Relaxed structures from a DFT study of Mg on C's site in SiC (P63mc); 4H polytype, quasi-cubic (k) C site, neutral, Mg relaxed off the site, like an interstitial beside a vacancy

They can include metastable forms, forms that only their symmetry keeps from distorting, and reference structures, such as a clean host or a free molecule. Many lattices were held, and may come from another functional.

A supercell with the defect (35 C, 1 Mg and 36 Si atoms), relaxed in r2SCAN:
72
Lattice="9.228 0 0 4.614 7.9917 0 0 0 10.0714" pbc="T T T"
Si 3.11 0.003 0
Si 4.642 2.647 0.009
Si 1.563 2.655 0.005
Si 3.097 5.311 0.005
Si 6.167 5.295 -0.001
Si 9.229 5.328 0
Mg 8.099 0.652 1.428
C 3.003 0.034 1.862
C 4.64 2.648 1.891
C 1.607 2.737 1.885
C 7.72 2.671 1.914
C 3.049 5.232 1.885
C 9.205 5.342 1.881
C 6.087 5.372 1.861
C 10.776 7.963 1.913
Si 5.735 7.345 2.323
Si 3.09 1.784 2.507
Si 4.615 4.423 2.507
Si 7.643 4.496 2.51
Si 10.748 4.452 2.517
Si 9.156 7.116 2.51
Si 6.127 1.791 2.578
Si 9.46 1.886 2.733
Si 12.329 6.848 2.733
C 6.07 7.152 4.345
C 3.066 1.795 4.407
C 6.153 1.776 4.447
C 4.593 4.439 4.407
C 7.664 4.465 4.398
C 10.747 4.452 4.41
C 9.194 7.116 4.399
C 9.232 1.844 4.553
C 12.25 7.067 4.553
Si 3.021 0.004 4.98
Si 4.604 2.671 5.044
Si 9.207 5.341 5.024
Si 6.122 5.375 4.979
Si 9.205 0.015 5.06
Si 7.678 2.707 5.068
Si 10.784 2.703 5.085
Si 12.28 5.294 5.085
Si 10.724 7.983 5.068
C 1.562 2.686 6.942
C 4.619 2.662 6.93
C 3.07 5.298 6.942
C 6.161 5.326 6.877
C 9.227 5.329 6.915
C 4.622 7.988 6.941
C 7.697 7.986 6.877
C 7.692 2.667 6.95
C 10.765 7.99 6.95
Si 1.573 0.899 7.502
Si 4.613 0.883 7.544
Si 6.156 3.557 7.545
Si 4.623 6.18 7.502
Si 7.686 6.219 7.53
Si 7.706 0.88 7.56
Si 3.094 3.542 7.587
Si 9.24 3.557 7.552
Si 10.768 6.203 7.552
C 1.649 0.917 9.35
C 4.646 6.105 9.349
C 4.645 0.879 9.439
C 6.175 3.528 9.438
C 9.258 3.554 9.445
C 7.697 6.212 9.432
C 10.78 6.189 9.445
C 7.754 0.851 9.464
C 3.103 3.536 9.469
Si 4.899 7.827 9.914
Si 7.722 2.702 10.041
Si 10.749 7.945 10.041

A supercell with the defect (127 C, 1 Mg and 128 Si atoms), relaxed in r2SCAN:
256
Lattice="12.304 0 0 6.152 10.6556 0 0 0 20.1428" pbc="T T T"
Si 7.71 2.651 0.003
Si 3.089 5.318 0
Si 9.24 5.324 0.004
Si 12.317 5.334 0.002
Si 13.844 7.976 0.002
Si 12.315 10.645 0.002
Mg 11.194 0.642 1.434
C 2.987 0.044 1.854
C 4.637 2.667 1.882
C 7.704 2.656 1.892
C 10.802 2.667 1.913
C 1.623 2.768 1.884
C 3.078 5.326 1.884
C 6.159 5.3 1.881
C 9.22 5.349 1.889
C 12.3 5.344 1.89
C 4.571 7.862 1.882
C 7.617 8.031 1.855
C 10.732 8.011 1.877
C 13.828 7.987 1.89
C 15.415 10.625 1.914
C 12.288 10.653 1.888
Si 7.273 9.984 2.326
Si 3.094 1.794 2.505
Si 6.153 1.774 2.52
Si 4.616 4.438 2.517
Si 7.695 4.442 2.519
Si 10.765 4.462 2.528
Si 13.86 4.487 2.525
Si 6.15 7.072 2.505
Si 12.271 7.124 2.518
Si 15.351 7.064 2.525
Si 9.167 7.161 2.501
Si 10.683 9.789 2.504
Si 13.831 9.758 2.53
Si 9.206 1.796 2.579
Si 12.538 1.91 2.728
Si 16.968 9.481 2.74
C 3.062 1.802 4.409
C 6.146 1.785 4.413
C 9.228 1.78 4.448
C 4.606 4.447 4.413
C 7.682 4.445 4.413
C 10.748 4.465 4.418
C 13.835 4.463 4.424
C 6.126 7.106 4.409
C 9.193 7.134 4.398
C 12.279 7.122 4.412
C 15.36 7.103 4.424
C 7.604 9.82 4.353
C 10.723 9.788 4.399
C 13.815 9.776 4.419
C 12.308 1.849 4.557
C 16.863 9.731 4.557
Si 3.01 0.014 4.994
Si 6.116 0.007 5.03
Si 4.603 2.672 5.037
Si 6.141 5.334 5.037
Si 12.29 5.346 5.041
Si 15.373 5.333 5.049
Si 9.206 5.358 5.031
Si 7.648 8.044 4.995
Si 10.732 8.012 5.024
Si 13.821 7.996 5.041
Si 12.278 0.019 5.076
Si 7.676 2.674 5.051
Si 10.753 2.706 5.082
Si 13.858 2.706 5.102
Si 16.893 7.957 5.104
Si 15.34 10.651 5.08
C 3.048 0.011 6.905
C 6.132 0.007 6.92
C 4.605 2.672 6.926
C 7.677 2.672 6.934
C 6.141 5.332 6.926
C 9.212 5.343 6.921
C 12.292 5.338 6.928
C 15.373 5.332 6.937
C 7.668 8.011 6.905
C 10.747 8.003 6.915
C 13.828 7.998 6.928
C 9.202 0.01 6.956
C 12.28 0.015 6.958
C 10.744 2.683 6.957
C 13.847 2.684 6.969
C 16.904 7.978 6.969
Si 4.59 0.89 7.544
Si 7.675 6.234 7.544
Si 9.206 8.892 7.539
Si 12.285 8.886 7.55
Si 1.524 0.895 7.567
Si 7.666 0.895 7.567
Si 10.745 0.9 7.575
Si 3.076 3.561 7.577
Si 6.141 3.557 7.558
Si 9.209 3.568 7.567
Si 12.293 3.564 7.571
Si 4.606 6.209 7.578
Si 10.751 6.228 7.55
Si 13.832 6.221 7.559
Si 6.139 8.887 7.566
Si 15.363 8.882 7.571
C 4.603 0.889 9.442
C 7.681 6.221 9.442
C 10.757 6.219 9.444
C 9.218 8.883 9.438
C 12.295 8.882 9.444
C 1.53 0.891 9.457
C 7.676 0.892 9.456
C 10.753 0.893 9.462
C 3.075 3.555 9.463
C 6.145 3.553 9.451
C 9.215 3.558 9.456
C 12.296 3.556 9.459
C 4.608 6.211 9.463
C 13.836 6.217 9.452
C 6.144 8.881 9.456
C 15.37 8.881 9.459
Si 3.07 0.001 10.067
Si 6.142 0.002 10.069
Si 9.218 0.003 10.077
Si 12.297 0.003 10.074
Si 4.611 2.664 10.073
Si 7.682 2.667 10.076
Si 10.757 2.67 10.077
Si 13.838 2.667 10.075
Si 6.15 5.328 10.073
Si 9.22 5.334 10.069
Si 12.297 5.333 10.072
Si 15.376 5.329 10.079
Si 7.685 7.995 10.067
Si 10.757 7.995 10.063
Si 13.833 7.994 10.072
Si 16.912 7.992 10.075
C 10.767 7.991 11.95
C 0.001 -0.001 11.958
C 9.228 0 11.962
C 1.54 2.664 11.959
C 4.619 2.661 11.958
C 7.692 2.662 11.962
C 10.766 2.664 11.962
C 3.077 5.327 11.96
C 6.156 5.325 11.958
C 9.23 5.327 11.956
C 12.303 5.329 11.957
C 4.614 7.99 11.959
C 7.693 7.989 11.954
C 13.841 7.992 11.957
C 9.232 10.654 11.954
C 12.306 10.654 11.956
Si 3.081 1.775 12.582
Si 6.157 1.774 12.588
Si 9.232 1.775 12.591
Si 12.307 1.776 12.585
Si 4.618 4.438 12.586
Si 7.695 4.439 12.588
Si 10.769 4.439 12.587
Si 13.844 4.442 12.584
Si 6.157 7.101 12.582
Si 9.234 7.102 12.58
Si 12.305 7.104 12.585
Si 15.38 7.102 12.584
Si 7.695 9.766 12.58
Si 10.772 9.765 12.58
Si 13.845 9.767 12.588
Si 16.921 9.767 12.585
C 3.089 1.773 14.472
C 6.165 1.772 14.481
C 9.241 1.771 14.485
C 12.316 1.772 14.475
C 4.624 4.437 14.478
C 7.703 4.435 14.481
C 10.779 4.434 14.481
C 13.852 4.442 14.472
C 6.164 7.098 14.472
C 9.246 7.096 14.469
C 12.314 7.101 14.477
C 15.385 7.098 14.472
C 7.706 9.761 14.469
C 10.785 9.761 14.47
C 13.857 9.764 14.482
C 16.93 9.763 14.475
Si 1.551 2.667 15.084
Si 4.625 2.659 15.099
Si 7.702 2.658 15.104
Si 10.781 2.656 15.104
Si 3.085 5.324 15.098
Si 6.163 5.322 15.099
Si 9.242 5.321 15.1
Si 12.315 5.325 15.1
Si 4.619 7.981 15.084
Si 7.709 7.981 15.082
Si 10.778 7.986 15.099
Si 13.851 7.986 15.1
Si 6.167 10.648 15.087
Si 9.249 10.646 15.083
Si 12.318 10.649 15.1
Si 15.396 10.649 15.104
C 10.789 2.649 16.998
C 1.557 2.672 16.961
C 4.631 2.657 16.986
C 7.709 2.653 16.993
C 3.088 5.321 16.986
C 6.167 5.316 16.985
C 9.248 5.314 16.986
C 12.318 5.323 16.988
C 4.617 7.971 16.961
C 7.719 7.969 16.958
C 10.782 7.983 16.987
C 13.854 7.983 16.988
C 6.183 10.638 16.974
C 9.262 10.642 16.958
C 12.327 10.646 16.987
C 15.406 10.644 16.999
Si 1.588 0.896 17.554
Si 4.637 0.879 17.612
Si 7.709 0.876 17.618
Si 10.803 0.867 17.617
Si 3.094 3.546 17.615
Si 6.169 3.541 17.62
Si 9.246 3.541 17.618
Si 12.328 3.548 17.61
Si 4.627 6.201 17.614
Si 7.708 6.199 17.612
Si 10.779 6.208 17.62
Si 13.856 6.207 17.62
Si 6.17 8.831 17.554
Si 9.241 8.871 17.608
Si 12.317 8.87 17.62
Si 15.395 8.86 17.609
C 1.647 0.919 19.406
C 6.177 8.764 19.406
C 4.652 0.882 19.503
C 7.712 0.873 19.519
C 10.83 0.851 19.528
C 3.097 3.547 19.509
C 6.175 3.535 19.513
C 9.247 3.54 19.518
C 12.334 3.555 19.509
C 4.626 6.194 19.508
C 7.71 6.181 19.501
C 10.776 6.209 19.515
C 13.854 6.206 19.515
C 15.392 8.847 19.509
C 9.23 8.876 19.503
C 12.313 8.87 19.515
Si 6.44 10.487 19.974
Si 3.115 0.009 20.131
Si 1.567 2.663 20.137
Si 4.635 2.655 20.138
Si 10.8 2.705 20.112
Si 6.169 5.31 20.137
Si 7.702 7.949 20.132
Si 4.629 7.962 20.135
Si 10.763 7.992 20.136
Si 15.367 10.605 20.11

A supercell with the defect (35 C, 1 Mg and 36 Si atoms), relaxed in HSE06 with r2SCAN's correction to the forces for the k-mesh:
72
Lattice="9.2062 0 0 4.6031 7.9728 0 0 0 10.0483" pbc="T T T"
Si 4.629 2.638 0.004
Mg 8.091 0.644 1.421
C 2.992 0.029 1.854
C 4.631 2.639 1.882
C 1.604 2.729 1.874
C 7.706 2.663 1.907
C 3.043 5.218 1.873
C 9.183 5.329 1.87
C 6.073 5.362 1.853
C 10.756 7.94 1.906
Si 5.736 7.319 2.313
Si 3.084 1.78 2.496
Si 4.607 4.414 2.496
Si 10.725 4.443 2.505
Si 7.629 4.486 2.498
Si 9.139 7.101 2.499
Si 6.119 1.786 2.566
Si 9.437 1.889 2.723
Si 12.302 6.832 2.723
C 6.062 7.142 4.321
C 3.065 1.797 4.39
C 6.146 1.777 4.432
C 4.589 4.435 4.39
C 10.727 4.448 4.392
C 7.652 4.46 4.382
C 9.179 7.105 4.383
C 9.216 1.846 4.54
C 12.226 7.056 4.539
Si 3.016 0.006 4.96
Si 9.186 0.019 5.039
Si 4.596 2.667 5.026
Si 9.189 5.331 5.007
Si 6.111 5.366 4.959
Si 7.662 2.704 5.053
Si 10.762 2.701 5.068
Si 12.254 5.283 5.068
Si 10.701 7.967 5.053
C 1.56 2.68 6.921
C 4.609 2.655 6.908
C 7.675 2.66 6.931
C 3.063 5.284 6.921
C 6.149 5.312 6.853
C 9.207 5.316 6.894
C 4.614 7.968 6.918
C 7.681 7.966 6.853
C 10.741 7.97 6.931
Si 1.569 0.895 7.476
Si 4.6 0.877 7.523
Si 7.688 0.874 7.537
Si 6.14 3.546 7.523
Si 9.217 3.546 7.529
Si 4.611 6.162 7.475
Si 7.666 6.201 7.507
Si 10.741 6.186 7.529
Si 3.086 3.53 7.565
C 1.642 0.91 9.32
C 4.63 6.082 9.319
C 7.737 0.839 9.439
C 4.63 0.87 9.413
C 3.091 3.521 9.442
C 6.156 3.512 9.412
C 9.232 3.54 9.418
C 7.672 6.192 9.404
C 10.75 6.168 9.418
Si 4.889 7.803 9.881
Si 3.1 -0.001 10.043
Si 1.557 2.645 10.047
Si 7.703 2.69 10.014
Si 3.088 5.296 10.047
Si 6.15 5.28 10.041
Si 9.205 5.312 10.042
Si 10.725 7.923 10.014

A supercell with the defect (35 C, 1 Mg and 36 Si atoms), relaxed in PBEsol with r2SCAN's correction to the forces for the k-mesh:
72
Lattice="9.2371 0 0 4.6185 7.9995 0 0 0 10.0796" pbc="T T T"
Si 4.643 2.646 0.005
Mg 8.116 0.647 1.425
C 3 0.026 1.862
C 4.647 2.648 1.888
C 1.61 2.738 1.877
C 7.731 2.673 1.912
C 3.055 5.234 1.877
C 9.214 5.346 1.875
C 6.095 5.385 1.862
C 10.79 7.967 1.912
Si 5.77 7.336 2.325
Si 3.095 1.786 2.504
Si 4.623 4.429 2.505
Si 7.654 4.5 2.505
Si 10.759 4.458 2.512
Si 9.17 7.125 2.507
Si 6.139 1.792 2.575
Si 9.466 1.9 2.733
Si 12.332 6.854 2.733
C 6.084 7.165 4.331
C 3.075 1.804 4.404
C 6.167 1.784 4.447
C 4.605 4.45 4.404
C 7.678 4.476 4.395
C 10.764 4.464 4.404
C 9.21 7.13 4.396
C 9.247 1.854 4.558
C 12.268 7.081 4.556
Si 3.027 0.007 4.976
Si 4.612 2.677 5.042
Si 9.22 5.35 5.022
Si 6.133 5.385 4.975
Si 9.217 0.02 5.053
Si 7.687 2.716 5.07
Si 10.799 2.712 5.084
Si 12.295 5.3 5.083
Si 10.736 7.995 5.07
C 1.565 2.689 6.943
C 4.625 2.663 6.93
C 3.073 5.301 6.943
C 6.17 5.329 6.873
C 9.238 5.333 6.915
C 4.63 7.994 6.939
C 7.707 7.992 6.873
C 7.701 2.669 6.954
C 10.777 7.997 6.954
Si 1.574 0.897 7.497
Si 4.614 0.88 7.546
Si 6.16 3.558 7.547
Si 4.627 6.183 7.497
Si 7.692 6.222 7.53
Si 7.713 0.877 7.56
Si 3.097 3.541 7.59
Si 9.248 3.558 7.552
Si 10.777 6.206 7.552
C 1.649 0.914 9.348
C 4.646 6.099 9.347
C 4.644 0.873 9.443
C 6.175 3.524 9.442
C 9.263 3.551 9.446
C 7.698 6.212 9.433
C 10.786 6.187 9.447
C 7.763 0.841 9.467
C 3.101 3.532 9.473
Si 4.904 7.829 9.909
Si 7.728 2.699 10.045
Si 10.76 7.949 10.044
Si 1.561 2.653 10.078
Si 3.099 5.314 10.078
Si 6.172 5.298 10.074
Si 9.236 5.329 10.073
Si 7.729 7.997 10.075
